Relaxed structures: Pnma GdGaO3(001) on I-42d CuGaSe2(110)

2 cells of GdGaO3(001) on 2 of CuGaSe2(110), with [010] along [1-10]; the film is strained by +4.4% and −0.1% in the plane and −1.8% along its normal. The learned potential PET-MAD placed the film on the substrate, for up to three pairs of terminations. DFT then relaxed up to 6 Å on each side of the interface, with the rest of the substrate held and the rest of the film rigid, and the same atoms of each slab alone.

The interface (24 Cu, 52 Ga, 28 Gd, 84 O and 48 Se atoms), relaxed in r2SCAN+rVV10:
236
Lattice="4.6083 6.4309 0 -8.9742 6.4309 0 0 0 56" pbc="T T F"
Se -3.401 2.473 7.472
Se -5.584 8.904 7.472
Se -7.938 5.701 7.814
Se -1.146 5.7 7.814
Cu -1.494 3.41 8.417
Ga -5.898 6.819 8.392
Ga 0.893 6.819 8.392
Cu -3.676 9.841 8.417
Cu -6.474 9.459 9.614
Cu 0.317 9.459 9.614
Se 0.098 2.423 9.826
Se -4.485 5.522 9.822
Se 2.306 5.522 9.822
Ga -2.25 6.434 9.811
Ga 4.541 6.435 9.811
Se -2.085 8.853 9.826
Ga -1.067 3.226 11.782
Se -7.863 5.647 11.802
Se -1.071 5.647 11.802
Cu -5.586 6.423 11.767
Cu 1.205 6.423 11.767
Se -5.537 8.832 11.757
Se 1.254 8.832 11.757
Ga -3.25 9.657 11.782
Se -4.448 5.639 13.745
Se 2.343 5.639 13.745
Cu 0 0 13.761
Se 0.021 2.399 13.776
Ga -4.487 3.215 13.761
Ga 2.304 3.215 13.761
Cu -2.183 6.431 13.761
Se -2.161 8.83 13.776
Cu -1.091 3.215 15.738
Se -1.07 5.615 15.723
Ga -5.579 6.431 15.738
Ga 1.213 6.431 15.738
Cu -3.274 9.646 15.738
Se -3.253 12.045 15.723
Se -3.356 2.424 15.754
Se -5.539 8.855 15.754
Ga 0 0 17.716
Se 0.039 2.424 17.701
Cu -4.487 3.215 17.716
Cu 2.304 3.215 17.716
Se -4.466 5.615 17.732
Se 2.326 5.615 17.732
Ga -2.183 6.431 17.716
Se -2.144 8.855 17.701
Ga -1.091 3.215 19.694
Se -7.843 5.639 19.709
Se -1.052 5.639 19.709
Cu -5.579 6.431 19.694
Cu 1.213 6.431 19.694
Se -5.557 8.83 19.679
Se 1.234 8.83 19.679
Ga -3.274 9.646 19.694
Cu 0 0 21.672
Se 0.021 2.399 21.687
Ga -4.487 3.215 21.672
Ga 2.304 3.215 21.672
Se -4.448 5.639 21.657
Se 2.343 5.639 21.657
Cu -2.183 6.431 21.672
Se -2.161 8.83 21.687
Cu -1.091 3.215 23.65
Se -1.07 5.615 23.635
Ga -5.579 6.431 23.65
Ga 1.213 6.431 23.65
Cu -3.274 9.646 23.65
Se -3.253 12.045 23.635
Se -3.356 2.424 23.665
Se -5.539 8.855 23.665
Se 0.054 2.416 25.585
Cu -4.485 3.229 25.622
Se -4.471 5.615 25.641
Se 2.321 5.603 25.637
Ga -2.187 6.422 25.635
Se -2.128 8.853 25.593
Cu -6.667 9.646 25.627
Ga -4.37 12.851 25.634
Se 1.265 8.796 27.547
Ga -1.06 3.215 27.571
Se -7.859 5.643 27.641
Se -1.077 5.636 27.643
Cu -5.572 6.36 27.635
Cu 1.184 6.402 27.584
Se -5.538 8.773 27.558
Ga -3.278 9.653 27.561
Ga -4.446 3.198 29.502
Se -2.158 8.803 29.539
Ga -6.517 9.764 29.504
Se 0.077 2.433 29.561
Se -4.533 5.618 29.629
Se 2.284 5.7 29.573
Cu -2.239 6.36 29.674
Cu 4.57 6.396 29.661
O 0.892 8.869 31.087
O -5.672 9.175 31.1
O -1.034 5.867 31.278
O -3.462 11.954 31.284
Gd -1.522 3.622 31.893
Gd -6.15 6.755 31.941
Gd 1.01 6.563 32.096
Gd -3.438 9.791 32.105
O 1.059 1.689 32.243
O -3.343 4.821 32.336
Ga -4.72 3.39 32.427
Ga 2.068 3.411 32.425
Ga -2.408 6.61 32.374
Ga 4.34 6.577 32.366
O 2.928 5.18 32.707
O -1.545 8.436 32.653
O -1.566 1.501 32.984
O 0.399 4.185 33.048
O -5.995 4.715 33.047
O -4.097 7.409 32.987
O -3.87 2.948 34.017
O -1.755 5.946 34.029
O -8.319 6.22 33.995
O -6.229 9.079 33.981
O 0.813 6.71 34.325
O -3.673 9.944 34.309
Gd 0.601 1.996 34.664
Gd -3.856 5.208 34.666
Ga -7.011 5.036 34.806
Ga -0.23 5.038 34.81
Ga -4.7 8.236 34.794
Ga 2.077 8.234 34.789
Gd -1.012 8.024 34.971
Gd -5.494 11.24 34.974
O -1.236 3.317 35.211
O -5.698 6.52 35.224
O 1.338 4.385 35.81
O 3.193 6.976 35.806
O -3.154 7.617 35.817
O -1.313 10.186 35.824
O -0.846 5.991 36.441
O 0.966 8.524 36.437
O -5.336 9.219 36.423
O -3.525 11.744 36.426
O 1.052 1.689 36.872
O -3.435 4.905 36.872
Gd 1.241 6.416 37.282
Gd -3.246 9.631 37.282
Ga 2.036 3.406 37.39
Ga -2.451 6.621 37.39
Ga 4.339 6.622 37.391
Ga -0.148 9.837 37.391
Gd -1.656 3.612 37.502
Gd -6.143 6.828 37.502
O 3.021 5.124 37.91
O -1.466 8.339 37.91
O -1.383 1.501 38.417
O 0.404 4.036 38.411
O -5.87 4.717 38.417
O -4.083 7.252 38.411
O -3.626 3.109 38.961
O -1.839 5.645 38.969
O -8.113 6.324 38.961
O -6.326 8.861 38.969
O 0.778 6.73 39.469
O -3.709 9.946 39.469
Gd 0.587 2.005 39.877
Gd -3.9 5.221 39.877
Ga -0.209 5.013 39.988
Ga -4.696 8.229 39.988
Ga 2.095 8.229 39.987
Ga -2.392 11.444 39.987
Gd -1.003 8.023 40.095
Gd -5.49 11.238 40.095
O -1.192 3.297 40.507
O -5.679 6.513 40.507
O 1.424 4.384 41.005
O 3.209 6.919 41.011
O -3.063 7.599 41.005
O -1.278 10.135 41.011
O -0.819 5.992 41.565
O 0.966 8.526 41.558
O -5.306 9.208 41.565
O -3.521 11.742 41.558
O 1.052 1.689 42.063
O -3.435 4.905 42.063
Gd 1.241 6.416 42.474
Gd -3.246 9.631 42.474
Ga 2.036 3.406 42.581
Ga -2.451 6.621 42.581
Ga 4.339 6.622 42.582
Ga -0.148 9.837 42.582
Gd -1.656 3.612 42.693
Gd -6.143 6.828 42.693
O 3.021 5.124 43.101
O -1.466 8.339 43.101
O -1.383 1.501 43.608
O 0.404 4.036 43.602
O -5.87 4.717 43.608
O -4.083 7.252 43.602
O -3.579 3.146 44.145
O -1.835 5.595 44.148
O -8.067 6.361 44.145
O -6.323 8.81 44.148
O 0.744 6.76 44.629
O -3.743 9.975 44.629
Gd 0.595 2.002 45.046
Gd -3.892 5.218 45.046
Ga -0.232 5.037 45.167
Ga 2.061 8.234 45.171
Ga -4.719 8.252 45.167
Ga -2.426 11.45 45.171
Gd -1.019 8.014 45.33
Gd -5.507 11.23 45.33
O -1.179 3.262 45.719
O -5.666 6.478 45.719
O 1.369 4.37 46.031
O 3.187 6.922 46.04
O -3.118 7.586 46.031
O -1.3 10.137 46.04
O -0.894 6.008 46.783
O 0.921 8.548 46.785
O -5.381 9.224 46.783
O -3.566 11.764 46.785
O 1.137 1.607 47.413
O -3.35 4.822 47.413
Ga 4.202 6.678 47.65
Ga -0.285 9.894 47.65
Ga 1.928 3.508 47.651
Gd 1.253 6.396 47.74
Ga -2.559 6.723 47.651
Gd -3.235 9.611 47.74
Gd -1.445 3.458 47.853
Gd -5.932 6.673 47.853
O 3.057 5.093 48.058
O -1.43 8.308 48.058
O -1.605 1.382 48.567
O 0.466 4.28 48.564
O -6.092 4.598 48.567
O -4.021 7.495 48.564

The strained slab of Pnma GdGaO3(001) alone (28 Ga, 28 Gd and 84 O atoms), relaxed in r2SCAN+rVV10:
140
Lattice="4.6083 6.4309 0 -8.9742 6.4309 0 0 0 30.24" pbc="T T F"
O -0.91 5.742 6.496
O 1.179 8.657 6.495
O -5.397 8.958 6.495
O -3.307 11.872 6.496
O 1.003 1.712 7.084
O -3.486 4.928 7.082
Gd 1.038 6.552 7.228
Gd -3.449 9.767 7.229
Gd -1.653 3.615 7.348
Gd -6.138 6.83 7.346
Ga -0.136 0.114 7.434
Ga -4.623 3.329 7.434
Ga 2.149 3.304 7.434
Ga -2.338 6.519 7.434
O 2.956 5.179 7.654
O -1.532 8.394 7.655
O -1.361 1.434 8.294
O 0.505 4.04 8.294
O -5.848 4.649 8.294
O -3.982 7.256 8.295
O -3.647 3.051 9.057
O -1.759 5.686 9.058
O -8.136 6.265 9.058
O -6.245 8.903 9.058
O 0.793 6.73 9.402
O -3.694 9.945 9.403
Gd 0.605 1.998 9.769
Gd -3.883 5.214 9.77
Ga -0.183 4.996 9.934
Ga -4.67 8.211 9.935
Ga 2.12 8.209 9.93
Ga -2.368 11.424 9.93
Gd -1.014 8.021 10.042
Gd -5.501 11.236 10.042
O -1.195 3.285 10.404
O -5.683 6.501 10.404
O 1.389 4.401 10.946
O 3.19 6.912 10.947
O -3.098 7.615 10.946
O -1.297 10.127 10.947
O -0.831 6.014 11.517
O 0.949 8.499 11.516
O -5.318 9.229 11.517
O -3.538 11.715 11.517
O 1.062 1.676 11.997
O -3.425 4.892 11.997
Gd 1.252 6.403 12.408
Gd -3.235 9.618 12.408
Ga 2.046 3.393 12.515
Ga -2.441 6.608 12.515
Ga 4.35 6.609 12.516
Ga -0.137 9.824 12.516
Gd -1.645 3.599 12.627
Gd -6.132 6.815 12.627
O 3.032 5.111 13.035
O -1.455 8.326 13.035
O -1.373 1.488 13.542
O 0.414 4.023 13.536
O -5.86 4.704 13.542
O -4.073 7.239 13.536
O -3.616 3.096 14.086
O -1.828 5.632 14.094
O -8.103 6.311 14.086
O -6.315 8.848 14.094
O 0.789 6.717 14.594
O -3.699 9.933 14.594
Gd 0.598 1.992 15.002
Gd -3.889 5.208 15.002
Ga -0.198 5 15.113
Ga -4.685 8.216 15.113
Ga 2.106 8.216 15.112
Ga -2.381 11.431 15.112
Gd -0.992 8.01 15.22
Gd -5.479 11.225 15.22
O -1.181 3.284 15.632
O -5.668 6.5 15.632
O 1.435 4.371 16.13
O 3.22 6.906 16.137
O -3.053 7.586 16.13
O -1.267 10.122 16.137
O -0.809 5.979 16.69
O 0.977 8.513 16.683
O -5.296 9.195 16.69
O -3.51 11.729 16.683
O 1.062 1.676 17.188
O -3.425 4.892 17.188
Gd 1.252 6.403 17.599
Gd -3.235 9.618 17.599
Ga 2.046 3.393 17.706
Ga -2.441 6.608 17.706
Ga 4.35 6.609 17.707
Ga -0.137 9.824 17.707
Gd -1.645 3.599 17.818
Gd -6.132 6.815 17.818
O 3.032 5.111 18.226
O -1.455 8.326 18.226
O -1.373 1.488 18.733
O 0.414 4.023 18.727
O -5.86 4.704 18.733
O -4.073 7.239 18.727
O -3.569 3.133 19.27
O -1.825 5.582 19.273
O -8.056 6.348 19.27
O -6.312 8.797 19.273
O 0.754 6.747 19.754
O -3.733 9.962 19.754
Gd 0.606 1.989 20.171
Gd -3.882 5.205 20.171
Ga -0.222 5.024 20.293
Ga -4.709 8.239 20.293
Ga 2.071 8.221 20.296
Ga -2.416 11.437 20.296
Gd -1.009 8.001 20.455
Gd -5.496 11.217 20.455
O -1.168 3.249 20.844
O -5.655 6.465 20.844
O 1.379 4.357 21.156
O 3.198 6.909 21.165
O -3.108 7.573 21.156
O -1.289 10.124 21.165
O -0.883 5.995 21.908
O 0.932 8.535 21.91
O -5.37 9.211 21.908
O -3.555 11.751 21.91
O -3.339 4.809 22.538
O -7.826 8.025 22.538
Ga 1.939 3.495 22.776
Ga -2.548 6.71 22.776
Ga 4.213 6.665 22.775
Ga -0.275 9.881 22.775
Gd 1.263 6.383 22.865
Gd -3.224 9.598 22.865
Gd -1.434 3.445 22.977
Gd -5.921 6.66 22.977
O 3.067 5.08 23.183
O -1.42 8.295 23.183
O -1.595 1.369 23.692
O 0.476 4.266 23.689
O -6.082 4.585 23.692
O -4.011 7.482 23.689
